Relaxed crystal structures

Zn15AuO12S4 (Cm), relaxed in r2SCAN:
{"group": "Cm", "cell": {"a": 19.829, "b": 6.908, "c": 6.762, "beta": 108.86}, "sites": [["Zn", "2a", 0, 0, 0], ["Zn", "2a", 0.0003, 0, 0.4573], ["Zn", "2a", 0.2416, 0, 0.7439], ["Zn", "2a", 0.2484, 0, 0.2012], ["Zn", "2a", 0.5005, 0, 0.9497], ["Zn", "2a", 0.5044, 0, 0.5097], ["Zn", "2a", 0.7471, 0, 0.2596], ["Zn", "4b", 0.1108, 0.2771, 0.3335], ["Zn", "4b", 0.1144, 0.2271, 0.8391], ["Zn", "4b", 0.3638, 0.2135, 0.5829], ["Zn", "4b", 0.3668, 0.2719, 0.1043], ["Au", "2a", 0.7854, 0, 0.7607], ["O", "2a", 0.1787, 0, 0.9133], ["O", "2a", 0.4332, 0, 0.6588], ["O", "2a", 0.6704, 0, 0.375], ["O", "2a", 0.9328, 0, 0.1657], ["O", "4b", 0.0543, 0.2488, 0.0238], ["O", "4b", 0.0556, 0.2466, 0.5374], ["O", "4b", 0.3048, 0.2483, 0.2842], ["O", "4b", 0.3114, 0.2095, 0.7948], ["S", "2a", 0.1764, 0, 0.4029], ["S", "2a", 0.4351, 0, 0.1699], ["S", "2a", 0.6859, 0, 0.8995], ["S", "2a", 0.9258, 0, 0.6597]]}

Zn15RuO12S4 (Cm), relaxed in r2SCAN:
{"group": "Cm", "cell": {"a": 19.346, "b": 6.951, "c": 6.794, "beta": 109.5}, "sites": [["Zn", "2a", 0, 0, 0], ["Zn", "2a", 0.0029, 0, 0.5553], ["Zn", "2a", 0.2471, 0, 0.2999], ["Zn", "2a", 0.4971, 0, 0.513], ["Zn", "2a", 0.5028, 0, 0.0569], ["Zn", "2a", 0.7422, 0, 0.7977], ["Zn", "2a", 0.7476, 0, 0.2477], ["Zn", "4b", 0.1116, 0.2205, 0.3909], ["Zn", "4b", 0.1163, 0.2654, 0.8907], ["Zn", "4b", 0.3608, 0.2902, 0.6253], ["Zn", "4b", 0.3642, 0.2246, 0.1431], ["Ru", "2a", 0.2835, 0, 0.7771], ["O", "2a", 0.1774, 0, 0.451], ["O", "2a", 0.4324, 0, 0.217], ["O", "2a", 0.6771, 0, 0.9613], ["O", "2a", 0.9324, 0, 0.7077], ["O", "4b", 0.0538, 0.2542, 0.5887], ["O", "4b", 0.0563, 0.2478, 0.0792], ["O", "4b", 0.3038, 0.2532, 0.3276], ["O", "4b", 0.3087, 0.2813, 0.8367], ["S", "2a", 0.1926, 0, 0.9369], ["S", "2a", 0.4196, 0, 0.7196], ["S", "2a", 0.6764, 0, 0.4542], ["S", "2a", 0.9324, 0, 0.2143]]}

Zn15IrO12S4 (Cm), relaxed in r2SCAN:
{"group": "Cm", "cell": {"a": 19.484, "b": 6.903, "c": 6.781, "beta": 107.72}, "sites": [["Zn", "2a", 0, 0, 0], ["Zn", "2a", 0.0033, 0, 0.5319], ["Zn", "2a", 0.2399, 0, 0.267], ["Zn", "2a", 0.2474, 0, 0.7213], ["Zn", "2a", 0.4991, 0, 0.4689], ["Zn", "2a", 0.5023, 0, 0.0247], ["Zn", "2a", 0.7445, 0, 0.7756], ["Zn", "4b", 0.1082, 0.2752, 0.8538], ["Zn", "4b", 0.118, 0.2371, 0.3624], ["Zn", "4b", 0.3609, 0.2079, 0.093], ["Zn", "4b", 0.3668, 0.2839, 0.6253], ["Ir", "2a", 0.7978, 0, 0.2968], ["O", "2a", 0.1775, 0, 0.44], ["O", "2a", 0.4319, 0, 0.1804], ["O", "2a", 0.6655, 0, 0.8847], ["O", "2a", 0.939, 0, 0.7127], ["O", "4b", 0.0539, 0.2471, 0.068], ["O", "4b", 0.0548, 0.2515, 0.5439], ["O", "4b", 0.3035, 0.2484, 0.8045], ["O", "4b", 0.3078, 0.2146, 0.3072], ["S", "2a", 0.175, 0, 0.9289], ["S", "2a", 0.4311, 0, 0.6877], ["S", "2a", 0.697, 0, 0.4091], ["S", "2a", 0.9166, 0, 0.209]]}

AgZn15O12S4 (Cm), relaxed in r2SCAN:
{"group": "Cm", "cell": {"a": 19.881, "b": 6.865, "c": 6.762, "beta": 108.87}, "sites": [["Ag", "2a", 0, 0, 0], ["Zn", "2a", 0.0079, 0, 0.4372], ["Zn", "2a", 0.2545, 0, 0.1791], ["Zn", "2a", 0.2584, 0, 0.7394], ["Zn", "2a", 0.5089, 0, 0.4854], ["Zn", "2a", 0.51, 0, 0.9323], ["Zn", "2a", 0.7587, 0, 0.2371], ["Zn", "2a", 0.7603, 0, 0.6939], ["Zn", "4b", 0.1444, 0.2772, 0.8522], ["Zn", "4b", 0.1477, 0.228, 0.3593], ["Zn", "4b", 0.3923, 0.2723, 0.591], ["Zn", "4b", 0.3945, 0.2173, 0.0979], ["O", "2a", 0.0873, 0, 0.3238], ["O", "2a", 0.325, 0, 0.0293], ["O", "2a", 0.5779, 0, 0.7748], ["O", "2a", 0.8266, 0, 0.5284], ["O", "4b", 0.2017, 0.2532, 0.1544], ["O", "4b", 0.2037, 0.2527, 0.6654], ["O", "4b", 0.4453, 0.2212, 0.8887], ["O", "4b", 0.4524, 0.2488, 0.4029], ["S", "2a", 0.0754, 0, 0.7865], ["S", "2a", 0.3228, 0, 0.5181], ["S", "2a", 0.5783, 0, 0.2761], ["S", "2a", 0.8308, 0, 0.0345]]}

Zn15PdO12S4 (P1), relaxed in r2SCAN:
{"group": "P1", "cell": {"a": 6.765, "b": 10.754, "c": 6.753, "alpha": 70.46, "beta": 91.24, "gamma": 109.55}, "sites": [["Pd", "1a", 0.0343, 0.1394, 0.1164], ["Zn", "1a", 0.4556, 0.3618, 0.8162], ["Zn", "1a", 0.0676, 0.1344, 0.6997], ["Zn", "1a", 0.9004, 0.3661, 0.8205], ["Zn", "1a", 0.3198, 0.6363, 0.4065], ["Zn", "1a", 0.7115, 0.8573, 0.0651], ["Zn", "1a", 0.3184, 0.6333, 0.954], ["Zn", "1a", 0.17, 0.8563, 0.0636], ["Zn", "1a", 0.5667, 0.135, 0.6596], ["Zn", "1a", 0.9547, 0.3724, 0.3276], ["Zn", "1a", 0.5568, 0.1379, 0.2144], ["Zn", "1a", 0.3999, 0.3637, 0.3156], ["Zn", "1a", 0.8174, 0.6362, 0.903], ["Zn", "1a", 0.2064, 0.8651, 0.5618], ["Zn", "1a", 0.8194, 0.6404, 0.4585], ["Zn", "1a", 0.6569, 0.8671, 0.5622], ["O", "1a", 0.0073, -0.0202, -0.0215], ["O", "1a", 0.8758, 0.2494, 0.6321], ["O", "1a", 0.3763, 0.2486, 0.6248], ["O", "1a", 0.2502, 0.5019, 0.2507], ["O", "1a", 0.1284, 0.7469, 0.8677], ["O", "1a", 0.625, 0.7494, 0.8683], ["O", "1a", 0.4996, 0, 0.5054], ["O", "1a", 0.3736, 0.2525, 0.1254], ["O", "1a", 0.8542, 0.2683, 0.1336], ["O", "1a", 0.7477, 0.5012, 0.7494], ["O", "1a", 0.6261, 0.7512, 0.3754], ["O", "1a", 0.129, 0.7492, 0.375], ["S", "1a", 0.0038, 0.0058, 0.4793], ["S", "1a", 0.2486, 0.4962, 0.7511], ["S", "1a", 0.515, 0.0009, 0.0086], ["S", "1a", 0.7453, 0.506, 0.2521]]}

Zn15PtO12S4 (Cm), relaxed in r2SCAN:
{"group": "Cm", "cell": {"a": 19.381, "b": 6.938, "c": 6.771, "beta": 107.51}, "sites": [["Zn", "2a", 0, 0, 0], ["Zn", "2a", 0.0032, 0, 0.535], ["Zn", "2a", 0.2416, 0, 0.2689], ["Zn", "2a", 0.2482, 0, 0.7264], ["Zn", "2a", 0.5001, 0, 0.4752], ["Zn", "2a", 0.5048, 0, 0.0366], ["Zn", "2a", 0.746, 0, 0.7824], ["Zn", "4b", 0.1085, 0.2748, 0.857], ["Zn", "4b", 0.1191, 0.2342, 0.3668], ["Zn", "4b", 0.3609, 0.2055, 0.1011], ["Zn", "4b", 0.3677, 0.2767, 0.6295], ["Pt", "2a", 0.7992, 0, 0.3037], ["O", "2a", 0.1789, 0, 0.4447], ["O", "2a", 0.4329, 0, 0.1883], ["O", "2a", 0.6651, 0, 0.8862], ["O", "2a", 0.9374, 0, 0.7139], ["O", "4b", 0.0544, 0.2449, 0.074], ["O", "4b", 0.0551, 0.2501, 0.5474], ["O", "4b", 0.3042, 0.2481, 0.8116], ["O", "4b", 0.3115, 0.2093, 0.3232], ["S", "2a", 0.1748, 0, 0.9328], ["S", "2a", 0.4349, 0, 0.7015], ["S", "2a", 0.6974, 0, 0.414], ["S", "2a", 0.9154, 0, 0.2133]]}
